Relaxed point defects in SmTaO4 (C2/c)

Each is one defect in a periodic cell, named by the atoms that it adds and removes. Nearby atoms may have rearranged, and its site needn't be the most stable one. Unless it was free, the lattice is the bulk crystal's, which may come from another functional.

Ca in place of one Sm atom (CaO40Sm9Ta10, charge +1), loosely relaxed in r2SCAN:
60
Lattice="7.35 5.5811 3.89 7.35 -5.5811 3.89 3.0434 5.5811 -7.7952" pbc="T T T"
O 3.971 5.288 -6.661
O 5.458 3.311 -5.239
O 5.91 6.001 -5.068
Ta 4.06 4.515 -4.883
Sm 7.551 4.123 -4.833
O 2.717 3.266 -4.566
O 7.405 2.329 -3.298
O 10.916 7.889 -3.333
O 11.51 5.316 -3.068
Ta 9.574 6.655 -2.952
Ta 6.051 1.111 -2.929
Ca 9.444 1.313 -2.866
O 11.596 2.494 -2.908
O 7.703 5.215 -2.752
O 4.661 2.312 -2.592
O 8.186 7.862 -2.613
O 9.31 3.26 -1.26
O 9.759 5.949 -1.177
O 6.153 0.325 -1.116
Sm 7.899 -1.493 -0.978
Sm 4.46 4.125 -1.005
Sm 11.444 4.161 -0.986
Ta 7.932 4.446 -0.969
Ta 14.984 4.454 -1.012
O 2.51 0.362 -0.86
O 9.632 0.327 -0.802
O 6.078 5.958 -0.795
O 13.165 5.958 -0.813
O 13.572 3.243 -0.738
O 6.554 3.23 -0.607
O 4.058 2.323 0.586
O 11.208 2.354 0.597
O 4.411 -0.303 0.808
O 11.641 -0.31 0.79
O 15.099 5.167 0.794
O 8.102 5.257 0.792
Ta 2.745 1.057 0.891
Ta 9.822 1.166 0.913
Sm 9.83 7.083 0.936
Sm 6.261 1.453 0.971
Sm 13.367 1.494 0.967
O 7.988 -0.341 1.129
O 11.51 5.217 1.121
O 8.414 2.317 1.315
O 9.686 -2.226 2.442
O 5.952 3.203 2.561
O 13.086 3.245 2.582
O 9.96 0.372 2.736
Ta 8.409 -0.957 2.905
Sm 8.126 4.12 2.912
Ta 11.714 4.468 2.879
O 6.428 0.075 3.119
O 10.333 3.273 3.253
O 7.591 -2.621 3.852
O 14.985 2.356 4.62
Ta 13.623 1.096 4.896
Sm 10.085 1.524 4.891
O 11.762 -0.325 5.016
O 12.299 2.368 5.335
O 13.753 0.283 6.64

Ca in place of one Sm atom (CaO40Sm9Ta10, charge +2, atomic moments summing to 0.9 μB), loosely relaxed in r2SCAN:
60
Lattice="7.35 5.5811 3.89 7.35 -5.5811 3.89 3.0434 5.5811 -7.7952" pbc="T T T"
O 4.033 5.315 -6.645
O 5.449 3.3 -5.214
O 5.932 5.939 -5.003
Ta 4.058 4.517 -4.851
Sm 7.545 4.087 -4.795
O 2.709 3.273 -4.56
O 7.405 2.327 -3.276
O 10.908 7.89 -3.338
O 11.493 5.32 -3.058
Ta 6.033 1.122 -2.914
Ca 9.418 1.257 -2.879
O 11.616 2.543 -2.917
Ta 9.563 6.661 -2.934
O 7.723 5.23 -2.75
O 4.631 2.315 -2.579
O 8.185 7.877 -2.611
O 9.335 3.279 -1.331
O 9.757 5.966 -1.162
O 6.103 0.31 -1.105
Sm 7.891 -1.495 -0.975
Sm 4.437 4.104 -0.984
Sm 11.464 4.199 -0.965
Ta 7.938 4.431 -0.98
Ta 14.978 4.452 -1.003
O 2.515 0.333 -0.876
O 9.653 0.339 -0.834
O 6.06 5.923 -0.799
O 13.167 5.97 -0.797
O 13.575 3.248 -0.726
O 6.542 3.217 -0.634
O 3.998 2.299 0.6
O 11.228 2.376 0.567
O 4.405 -0.347 0.824
O 11.589 -0.302 0.822
O 8.093 5.245 0.781
O 15.087 5.173 0.808
Ta 2.845 0.882 0.916
Ta 9.834 1.204 0.861
Sm 9.799 7.08 0.938
Sm 6.274 1.491 0.956
Sm 13.377 1.479 0.978
O 7.994 -0.254 1.083
O 11.512 5.217 1.107
O 8.429 2.364 1.27
O 9.58 -2.194 2.44
O 5.95 3.206 2.552
O 13.093 3.223 2.565
O 9.938 0.438 2.729
Ta 11.729 4.443 2.839
Ta 8.416 -0.806 2.873
Sm 8.131 4.117 2.9
O 6.448 0.049 3.118
O 10.341 3.265 3.248
O 7.749 -2.691 3.881
O 14.963 2.347 4.605
Ta 13.608 1.08 4.887
Sm 10.084 1.544 4.92
O 11.747 -0.328 5.021
O 12.292 2.359 5.339
O 13.763 0.284 6.642
